Relaxed structures: I4/mmm NbPd3(001) on Fm-3m TiN(100)

5 cells of NbPd3(001) on 8 of TiN(100), with [2-10] along [001]; the film is strained by −2.8% and −2.8% in the plane and +3.0% along its normal. The learned potential PET-MAD placed the film on the substrate, for up to three pairs of terminations. DFT then relaxed up to 6 Å on each side of the interface, with the rest of the substrate held and the rest of the film rigid, and the same atoms of each slab alone.

The interface (48 N, 15 Nb, 45 Pd and 48 Ti atoms), relaxed in r2SCAN+rVV10:
156
Lattice="5.9858 5.9858 0 -5.9858 5.9858 0 0 0 38.4" pbc="T T F"
N -2.991 2.993 7.606
N 0.001 2.993 7.606
N -5.984 5.985 7.606
N -2.992 5.985 7.606
N 0.001 5.985 7.606
N 2.994 5.985 7.606
N -2.992 8.978 7.606
N 0.001 8.978 7.606
Ti -1.496 4.487 7.788
Ti 1.496 4.487 7.788
Ti -4.489 7.48 7.788
Ti -1.496 7.48 7.788
Ti 1.496 7.48 7.788
Ti 4.489 7.48 7.788
Ti -1.496 10.473 7.788
Ti 1.496 10.473 7.788
Ti -0.002 2.991 9.789
Ti 2.991 2.991 9.789
N -1.497 4.488 9.769
N 1.496 4.488 9.769
Ti -2.995 5.984 9.789
Ti -0.002 5.984 9.789
Ti 2.991 5.984 9.789
Ti 5.984 5.984 9.789
N -4.49 7.481 9.769
N -1.497 7.481 9.769
N 1.496 7.481 9.769
N 4.489 7.481 9.769
Ti -0.002 8.977 9.789
Ti 2.991 8.977 9.789
N -1.497 10.473 9.769
N 1.496 10.473 9.769
Ti 1.494 1.496 11.869
N -0.001 2.992 11.899
N 2.992 2.992 11.899
Ti -1.499 4.489 11.869
Ti 1.494 4.489 11.869
Ti 4.487 4.489 11.869
N -2.993 5.984 11.899
N -0.001 5.984 11.899
N 2.992 5.984 11.899
N 5.985 5.984 11.899
Ti -1.499 7.482 11.869
Ti 1.494 7.482 11.869
Ti 4.487 7.482 11.869
N -0.001 8.977 11.899
N 2.992 8.977 11.899
Ti 1.494 10.475 11.869
N 1.498 1.502 13.993
Ti 0.004 3.017 14.003
Ti 2.971 3.002 14.033
N -1.504 4.492 13.993
N 1.495 4.489 13.956
Ti -5.962 5.98 14.003
Ti -3.005 5.965 14.033
Ti 0.019 5.974 14.033
Ti 2.986 5.96 14.003
N -1.498 7.482 14.006
N 1.491 7.476 13.993
N 4.488 7.482 13.983
Ti 0.009 8.998 14.033
Ti 2.967 8.983 14.003
N -1.492 10.471 13.993
N 1.495 10.475 13.956
N 0.002 0.014 16.115
Ti 1.493 1.536 16.138
N -0.016 2.996 16.116
Ti -1.539 4.487 16.138
Ti 1.495 4.489 16.071
N -2.997 6.006 16.146
N -0.022 5.982 16.146
N 3.006 5.981 16.115
Ti 1.497 7.441 16.138
Ti 4.487 7.481 16.067
N -2.974 8.981 16.146
N 0.001 8.957 16.146
N 2.987 8.964 16.116
Ti -1.457 10.476 16.137
Ti 1.494 10.474 16.071
Ti -1.497 7.482 16.169
N 1.495 4.489 18.076
N 1.495 10.474 18.076
Ti 0.076 0.076 18.189
Ti 2.983 3.027 18.211
Ti -0.077 3.069 18.19
Ti 0.007 5.949 18.211
Ti 3.068 5.907 18.19
Ti -3.03 5.976 18.212
N 4.488 7.481 18.152
Ti 2.915 8.902 18.19
Ti 0.034 8.986 18.211
N 1.46 1.606 18.326
N -1.608 4.453 18.326
N 1.531 7.371 18.326
N -1.387 10.509 18.326
N -1.497 7.481 18.426
Pd 4.489 7.48 20.311
Nb 1.124 2.182 20.552
Nb -2.183 4.114 20.552
Nb 1.87 6.792 20.551
Nb -1.495 7.481 20.601
Nb -0.807 10.847 20.552
Pd 2.833 4.05 20.692
Pd 0.164 4.923 20.692
Pd -4.05 5.823 20.693
Pd 1.062 9.14 20.691
Pd 0.246 0.825 22.664
Pd -0.826 3.234 22.664
Pd -2.03 5.672 22.739
Pd 3.823 5.739 22.664
Pd 0.314 6.944 22.738
Pd -3.302 8.016 22.738
Pd 2.751 8.148 22.663
Pd -0.958 9.288 22.738
Pd -4.487 4.487 22.955
Pd 1.499 4.487 22.955
Nb -1.494 1.494 24.774
Pd 0.881 2.626 24.784
Pd -2.626 3.868 24.784
Nb 3.279 3.885 24.805
Nb -0.281 5.088 24.805
Nb -3.886 6.267 24.805
Pd 2.117 6.347 24.784
Pd -1.494 7.48 24.801
Nb 0.898 8.692 24.805
Pd -0.362 11.09 24.784
Pd 0.302 0.895 26.839
Pd -0.895 3.289 26.839
Pd -4.487 4.487 26.839
Pd 1.499 4.486 26.839
Pd -2.092 5.684 26.839
Pd 3.893 5.684 26.839
Pd 0.302 6.881 26.839
Pd -3.289 8.078 26.839
Pd 2.696 8.078 26.839
Pd -0.895 9.275 26.839
Pd -1.496 1.497 28.897
Nb 0.899 2.691 28.901
Nb -2.692 3.888 28.901
Pd 3.292 3.891 28.897
Pd -0.299 5.088 28.897
Pd -3.891 6.285 28.897
Nb 2.097 6.283 28.901
Nb -1.495 7.48 28.901
Pd 0.898 8.68 28.897
Nb -0.298 11.071 28.901
Pd 0.301 0.897 30.829
Pd -0.896 3.292 30.83
Pd -4.487 4.489 30.83
Pd 1.499 4.489 30.829
Pd -2.093 5.686 30.829
Pd 3.893 5.686 30.83
Pd 0.301 6.883 30.83
Pd -3.29 8.08 30.83
Pd 2.696 8.08 30.829
Pd -0.896 9.277 30.829

The strained slab of I4/mmm NbPd3(001) alone (15 Nb and 45 Pd atoms), relaxed in r2SCAN+rVV10:
60
Lattice="5.9858 5.9858 0 -5.9858 5.9858 0 0 0 24" pbc="T T F"
Pd 3.302 3.879 6.91
Pd -0.29 5.076 6.91
Pd -3.881 6.274 6.91
Pd 4.499 7.471 6.91
Pd 0.908 8.668 6.91
Nb 0.909 2.681 6.952
Nb -2.682 3.878 6.952
Nb 2.107 6.272 6.952
Nb -1.485 7.47 6.952
Nb -0.288 11.061 6.952
Pd 0.31 0.886 8.968
Pd -0.887 3.28 8.968
Pd -4.478 4.477 8.968
Pd 1.508 4.478 8.968
Pd -2.084 5.675 8.968
Pd 3.902 5.675 8.968
Pd 0.31 6.872 8.968
Pd -3.281 8.069 8.968
Pd 2.705 8.069 8.968
Pd -0.887 9.266 8.968
Pd 0.909 2.682 11.038
Pd -2.683 3.879 11.038
Nb 3.303 3.878 11.043
Nb -0.288 5.075 11.043
Nb -3.88 6.273 11.043
Pd 2.106 6.273 11.038
Pd -1.485 7.47 11.038
Nb 4.5 7.47 11.043
Nb 0.909 8.667 11.043
Pd -0.288 11.062 11.038
Pd 0.311 0.885 13.073
Pd -0.887 3.279 13.073
Pd 1.508 4.476 13.073
Pd -2.084 5.674 13.073
Pd 3.902 5.674 13.073
Pd 0.311 6.871 13.073
Pd -3.281 8.068 13.073
Pd 2.705 8.068 13.073
Pd -0.886 9.265 13.073
Pd 1.508 10.462 13.073
Nb 0.908 2.681 15.135
Nb -2.683 3.878 15.135
Pd 3.301 3.881 15.131
Pd -0.291 5.078 15.131
Pd -3.882 6.275 15.131
Nb 2.105 6.273 15.135
Nb -1.486 7.47 15.135
Pd 4.498 7.472 15.131
Pd 0.906 8.67 15.131
Nb -0.289 11.061 15.135
Pd 0.31 0.887 17.063
Pd -0.887 3.281 17.064
Pd -4.479 4.479 17.064
Pd 1.507 4.479 17.063
Pd -2.084 5.676 17.063
Pd 3.901 5.676 17.064
Pd 0.31 6.873 17.064
Pd -3.282 8.07 17.064
Pd 2.704 8.07 17.063
Pd -0.887 9.267 17.063

The interface (48 N, 15 Nb, 45 Pd and 48 Ti atoms), relaxed in r2SCAN+rVV10:
156
Lattice="5.9858 5.9858 0 -5.9858 5.9858 0 0 0 38.4" pbc="T T F"
N -2.991 2.993 7.562
N 0.001 2.993 7.562
N -5.984 5.985 7.562
N -2.992 5.985 7.562
N 0.001 5.985 7.562
N 2.994 5.985 7.562
N -2.992 8.978 7.562
N 0.001 8.978 7.562
Ti -1.496 4.487 7.745
Ti 1.496 4.487 7.745
Ti -4.489 7.48 7.745
Ti -1.496 7.48 7.745
Ti 1.496 7.48 7.745
Ti 4.489 7.48 7.745
Ti -1.496 10.473 7.745
Ti 1.496 10.473 7.745
Ti -0.002 2.991 9.746
Ti 2.991 2.991 9.746
N -1.497 4.488 9.726
N 1.496 4.488 9.726
Ti -2.995 5.984 9.746
Ti -0.002 5.984 9.746
Ti 2.991 5.984 9.746
Ti 5.984 5.984 9.746
N -4.49 7.481 9.726
N -1.497 7.481 9.726
N 1.496 7.481 9.726
N 4.489 7.481 9.726
Ti -0.002 8.977 9.746
Ti 2.991 8.977 9.746
N -1.497 10.473 9.726
N 1.496 10.473 9.726
Ti 1.494 1.496 11.826
Ti -1.499 4.489 11.826
Ti 1.494 4.489 11.826
Ti 4.487 4.489 11.826
Ti -1.499 7.482 11.826
Ti 1.494 7.482 11.826
Ti 4.487 7.482 11.826
Ti 1.494 10.475 11.826
N -0.001 2.992 11.855
N 2.992 2.992 11.855
N -2.993 5.984 11.855
N -0.001 5.984 11.855
N 2.992 5.984 11.855
N 5.985 5.984 11.855
N -0.001 8.977 11.855
N 2.992 8.977 11.855
N 1.497 1.497 13.931
N -1.498 4.487 13.931
N 1.495 4.489 13.928
N 4.487 4.491 13.931
N -1.498 7.482 13.947
N 1.493 7.482 13.931
N 4.487 7.482 13.947
N 1.495 10.474 13.918
Ti -0.011 2.997 13.985
Ti -5.974 5.988 13.984
Ti -2.993 5.973 13.983
Ti 0.003 5.994 13.985
Ti 3 5.981 13.985
Ti -3 8.969 13.984
Ti -0.003 8.991 13.984
Ti 2.979 8.977 13.984
Ti 1.494 10.475 16.034
N -0.001 0.004 16.123
Ti 1.493 1.516 16.058
N -0.006 2.993 16.131
Ti -1.478 4.492 16.058
Ti 1.495 4.49 16.074
Ti 4.467 4.488 16.058
N -2.99 5.985 16.123
N -0.002 5.989 16.131
N 2.995 5.985 16.131
Ti -1.497 7.482 16.058
Ti 1.496 7.461 16.058
Ti 4.487 7.481 16.058
N -2.995 8.974 16.13
N -0.006 8.979 16.123
N 2.991 8.974 16.122
N 1.495 4.489 18.131
N 1.495 10.475 18.095
N 1.485 1.496 18.182
Ti -0.073 3.04 18.211
N -1.499 4.498 18.182
Ti -2.968 5.918 18.163
Ti 3.062 5.936 18.212
Ti -5.92 6.012 18.164
Ti 0.046 6.056 18.213
N -1.498 7.482 18.201
N 1.504 7.484 18.183
N 4.487 7.482 18.201
Ti -3.043 8.908 18.21
Ti -0.028 9.047 18.163
Ti 2.923 8.953 18.163
N -1.497 10.466 18.182
Pd -1.502 7.46 20.459
Pd 4.488 7.461 20.459
Pd 0.961 2.651 20.653
Pd -2.708 3.834 20.687
Pd 3.308 3.934 20.658
Pd -0.322 5.001 20.652
Pd -3.862 6.249 20.687
Pd 2.028 6.282 20.657
Pd 0.86 8.665 20.681
Pd -0.293 11.083 20.681
Nb 0.287 0.877 22.644
Pd -0.896 3.228 22.588
Nb 1.492 4.466 22.609
Nb -2.096 5.673 22.645
Pd 3.884 5.707 22.589
Pd 0.253 6.856 22.588
Pd -3.254 8.062 22.589
Nb 2.699 8.055 22.645
Nb -0.904 9.246 22.644
Pd 1.491 10.45 22.6
Pd 0.902 2.67 24.683
Pd -2.695 3.866 24.68
Pd 3.289 3.875 24.683
Pd -0.303 5.057 24.684
Pd -3.893 6.263 24.68
Pd 2.084 6.262 24.683
Pd -1.5 7.459 24.692
Pd 4.486 7.459 24.692
Pd 0.893 8.654 24.68
Pd -0.305 11.052 24.68
Nb -0.902 3.268 26.709
Nb 3.886 5.662 26.709
Nb 0.295 6.86 26.709
Nb -3.297 8.057 26.709
Nb 1.492 10.451 26.709
Pd 0.297 0.876 26.752
Pd 1.494 4.467 26.752
Pd -2.098 5.664 26.752
Pd 2.691 8.059 26.752
Pd -0.901 9.256 26.752
Pd 0.896 2.67 28.798
Pd -2.695 3.867 28.798
Pd 3.29 3.867 28.799
Pd -0.302 5.064 28.799
Pd -3.893 6.261 28.799
Pd 2.094 6.262 28.798
Pd -1.498 7.459 28.798
Pd 4.487 7.458 28.799
Pd 0.895 8.655 28.799
Pd -0.301 11.05 28.798
Nb 0.297 0.877 30.811
Pd -0.903 3.272 30.826
Nb 1.494 4.469 30.811
Nb -2.097 5.666 30.811
Pd 3.886 5.667 30.826
Pd 0.294 6.864 30.826
Pd -3.297 8.061 30.826
Nb 2.691 8.06 30.811
Nb -0.9 9.258 30.811
Pd 1.491 10.456 30.826

The strained slab of I4/mmm NbPd3(001) alone (15 Nb and 45 Pd atoms), relaxed in r2SCAN+rVV10:
60
Lattice="5.9858 5.9858 0 -5.9858 5.9858 0 0 0 24" pbc="T T F"
Pd 0.894 2.67 6.934
Pd -2.697 3.868 6.934
Pd 3.289 3.868 6.934
Pd -0.303 5.065 6.934
Pd -3.894 6.262 6.934
Pd 2.091 6.262 6.934
Pd -1.5 7.459 6.934
Pd 4.486 7.459 6.934
Pd 0.894 8.656 6.934
Pd -0.303 11.051 6.934
Pd -0.901 3.269 8.845
Pd 3.887 5.664 8.845
Pd 0.296 6.861 8.845
Pd -3.296 8.058 8.845
Pd 1.493 10.452 8.845
Nb 0.296 0.874 8.868
Nb 1.493 4.466 8.868
Nb -2.099 5.663 8.868
Nb 2.69 8.057 8.868
Nb -0.902 9.255 8.868
Pd 0.894 2.67 10.936
Pd -2.697 3.867 10.936
Pd 3.288 3.867 10.936
Pd -0.303 5.064 10.936
Pd -3.895 6.262 10.936
Pd 2.091 6.262 10.936
Pd -1.5 7.459 10.936
Pd 4.486 7.459 10.936
Pd 0.894 8.656 10.936
Pd -0.303 11.05 10.936
Nb -0.903 3.268 12.946
Nb 3.886 5.662 12.946
Nb 0.295 6.859 12.946
Nb -3.297 8.056 12.946
Nb 1.492 10.451 12.946
Pd 0.296 0.875 12.99
Pd 1.494 4.467 12.99
Pd -2.098 5.664 12.99
Pd 2.691 8.058 12.99
Pd -0.901 9.255 12.99
Pd 0.896 2.67 15.036
Pd -2.695 3.867 15.036
Pd 3.29 3.866 15.036
Pd -0.302 5.063 15.036
Pd -3.893 6.261 15.036
Pd 2.093 6.261 15.036
Pd -1.498 7.458 15.036
Pd 4.487 7.458 15.036
Pd 0.895 8.655 15.036
Pd -0.301 11.05 15.036
Nb 0.297 0.877 17.048
Nb 1.494 4.468 17.048
Nb -2.098 5.665 17.048
Nb 2.691 8.06 17.048
Nb -0.9 9.257 17.048
Pd -0.903 3.272 17.064
Pd 3.886 5.666 17.064
Pd 0.294 6.864 17.064
Pd -3.297 8.061 17.064
Pd 1.491 10.455 17.064
